Relaxed structures from a DFT study of gaseous Mo(C6H6)(CO)2; name: (benzene)dicarbonylmolybdenum

They can include metastable forms and fragments. An ion may have rearranged or come apart. Learned potentials proposed many of the starting structures.

The cation of Mo(C6H6)(CO)2 (8 C, 6 H, 1 Mo and 2 O atoms, charge +1, doublet), relaxed in ωB97X-D3(BJ):
17
pbc="F F F"
Mo -0.783 -0.334 0.289
C 0.782 1.075 1.199
C 0.338 1.693 0.02
C 0.295 0.931 -1.182
C 0.845 -0.389 -1.218
C 1.44 -0.95 -0.052
C 1.337 -0.256 1.163
H 0.719 1.61 2.15
H -0.057 2.711 0.044
H -0.141 1.363 -2.085
H 0.826 -0.96 -2.149
H 1.887 -1.946 -0.085
H 1.691 -0.72 2.086
C -1.391 -2.292 0
O -1.624 -3.382 -0.198
C -2.61 0.619 0.081
O -3.555 1.226 -0.063

The anion of Mo(C6H6)(CO)2 (8 C, 6 H, 1 Mo and 2 O atoms, charge -1, doublet), relaxed in ωB97X-D3(BJ):
17
pbc="F F F"
Mo -0.653 -0.42 0.313
C 0.759 1.072 1.314
C 0.169 1.713 0.192
C 0.157 1.082 -1.097
C 0.863 -0.151 -1.279
C 1.563 -0.731 -0.17
C 1.464 -0.168 1.131
H 0.696 1.529 2.303
H -0.415 2.624 0.345
H -0.347 1.56 -1.939
H 0.9 -0.625 -2.261
H 2.052 -1.7 -0.295
H 1.944 -0.66 1.98
C -1.258 -2.224 -0.196
O -1.638 -3.275 -0.552
C -2.56 0.054 0.175
O -3.694 0.32 0.034
